Relaxed surfaces of Pt2LaCa7 (C2/m)

Miller indices refer to the conventional cell with roughly a = 14.0 Å, b = 16.2 Å, c = 6.7 Å, beta = 90.6°. A slab's termination, or an adsorbate's site, needn't be the most stable one. Unless it was free, the lattice is the bulk crystal's, which may come from another functional.

A (001) slab (28 Ca, 4 La and 8 Pt atoms), relaxed in r2SCAN:
40
Lattice="10.6749 0 0 -1.438 10.5776 0 0 0 25.6456" pbc="T T F"
Ca 6.805 1.763 7.897
Ca 3.875 4.438 7.923
Ca 0.831 6.981 7.897
Ca 3.073 0.457 7.954
Ca 0.039 3.106 7.954
Ca 7.627 5.641 7.951
Ca 4.562 8.318 7.951
La 8.377 9.593 8.03
Pt 9.055 1.367 9.454
Pt 2.398 2.746 9.491
Pt 6.798 7.785 9.501
Pt 0.135 9.157 9.454
La 0.788 0.903 10.942
Ca 9.17 7.446 11.1
Ca 6.143 10.089 11.1
Ca 4.605 2.211 11.168
Ca 8.377 3.502 11.184
Ca 1.57 4.861 11.168
Ca 5.34 6.115 11.193
Ca 2.342 8.772 11.184
Ca 3.062 0.452 14.546
Ca 6.863 1.769 14.461
Ca 0.035 3.095 14.546
Ca 3.865 4.426 14.452
Ca 7.635 5.681 14.477
Ca 0.828 7.039 14.461
Ca 4.6 8.331 14.477
La 8.417 9.638 14.703
Pt 2.407 2.756 16.144
Pt 9.07 1.385 16.192
Pt 6.807 7.795 16.155
Pt 0.15 9.174 16.192
La 0.828 0.949 17.616
Ca 4.643 2.224 17.695
Ca 8.375 3.56 17.749
Ca 1.578 4.9 17.695
Ca 5.33 6.104 17.723
Ca 9.166 7.435 17.691
Ca 2.4 8.778 17.749
Ca 6.132 10.084 17.691

A (010) slab (28 Ca, 4 La and 8 Pt atoms), relaxed in r2SCAN:
40
Lattice="6.6383 0 0 0.1021 14.0426 0 0 0 31.7841" pbc="T T F"
Ca 4.957 1.16 7.861
Ca 1.784 12.882 7.861
Pt 0 0 9.676
Ca 1.6 2.397 9.817
Ca 5.141 11.645 9.817
Ca 5.018 4.835 9.908
Ca 1.722 9.207 9.908
La 5.193 1.291 11.808
Pt 0.036 3.7 11.832
Pt 6.704 10.342 11.832
La 1.547 12.751 11.808
Ca 1.725 5.882 11.946
Ca 5.016 8.16 11.946
Pt 0 0 13.938
Ca 1.619 2.377 13.861
Ca 5.039 4.759 13.891
Ca 1.701 9.284 13.891
Ca 5.121 11.666 13.861
Ca 4.972 1.174 15.884
Ca 1.717 5.847 15.9
Ca 5.023 8.196 15.9
Ca 1.768 12.868 15.884
Pt 0.051 7.021 17.846
Ca 1.65 2.262 17.893
Ca 5.07 4.644 17.923
Ca 1.671 9.398 17.923
Ca 5.09 11.78 17.893
Ca 4.965 1.139 19.838
Ca 1.776 12.904 19.838
Pt 6.653 3.321 19.952
La 1.496 5.73 19.976
La 5.244 8.313 19.976
Pt 0.087 10.721 19.952
Ca 1.671 2.186 21.876
Ca 5.069 11.857 21.876
Ca 5.09 4.624 21.968
Ca 1.651 9.419 21.968
Pt 0.051 7.021 22.108
Ca 1.733 5.861 23.923
Ca 5.008 8.181 23.923

A (110) slab (14 Ca, 2 La and 4 Pt atoms), relaxed in r2SCAN:
20
Lattice="6.6383 0 0 0.0511 10.6748 0 0 0 25.4458" pbc="T T F"
Ca 4.986 1.646 7.934
Ca 1.657 4.014 8.367
Ca 5.067 8.307 9.211
Ca 1.626 0.067 9.601
Pt 0.058 2.429 9.929
Ca 5.004 4.601 10.511
Ca 1.757 6.862 11.004
Pt 0.079 9.076 11.312
La 5.191 0.797 11.742
Ca 1.604 3.108 12.272
Ca 5.085 7.567 13.174
La 1.499 9.878 13.704
Pt 6.61 1.599 14.134
Ca 4.932 3.813 14.441
Ca 1.686 6.074 14.935
Pt 6.632 8.246 15.517
Ca 5.063 10.608 15.844
Ca 1.622 2.368 16.234
Ca 5.033 6.66 17.079
Ca 1.703 9.029 17.512

A (11-1) slab (28 Ca, 4 La and 8 Pt atoms), relaxed in r2SCAN:
40
Lattice="10.6749 0 0 -1.4698 12.4572 0 0 0 28.8662" pbc="T T F"
Ca 4.057 6.779 8.154
Ca 0.098 5.487 8.626
Ca 6.806 4.199 9.27
Ca 3.075 3.243 10.02
Pt 2.403 6.018 10.146
Ca 1.584 8.655 10.559
Pt 9.067 4.735 10.74
La 9.83 1.97 10.761
Ca 8.295 7.404 11.119
Ca 5.931 0.673 11.37
Ca 4.55 6.382 11.938
Ca 0.732 12.116 12.232
Pt 1.544 2.374 12.253
La 0.746 5.137 12.329
Ca 7.554 10.909 12.773
Pt 8.217 1.129 12.903
Ca 7.542 3.934 13.081
Ca 3.809 9.894 13.629
Ca 3.724 2.906 13.961
Ca 0.032 8.797 14.332
Ca -0.127 1.722 14.535
Ca 6.856 7.613 14.905
Ca 6.77 0.626 15.237
Ca 3.038 6.585 15.785
Pt 2.362 9.39 15.963
Ca 1.556 12.067 16.093
La 9.834 5.383 16.538
Pt 9.036 8.146 16.613
Ca 8.378 10.861 16.635
Ca 6.03 4.137 16.928
Ca 4.648 9.846 17.496
Ca 2.284 3.115 17.747
Pt 1.513 5.784 18.126
La 0.75 8.55 18.106
Ca 8.995 1.864 18.307
Pt 8.177 4.502 18.72
Ca 7.505 7.277 18.846
Ca 3.773 6.321 19.596
Ca -0.193 5.032 20.24
Ca 6.522 3.74 20.712
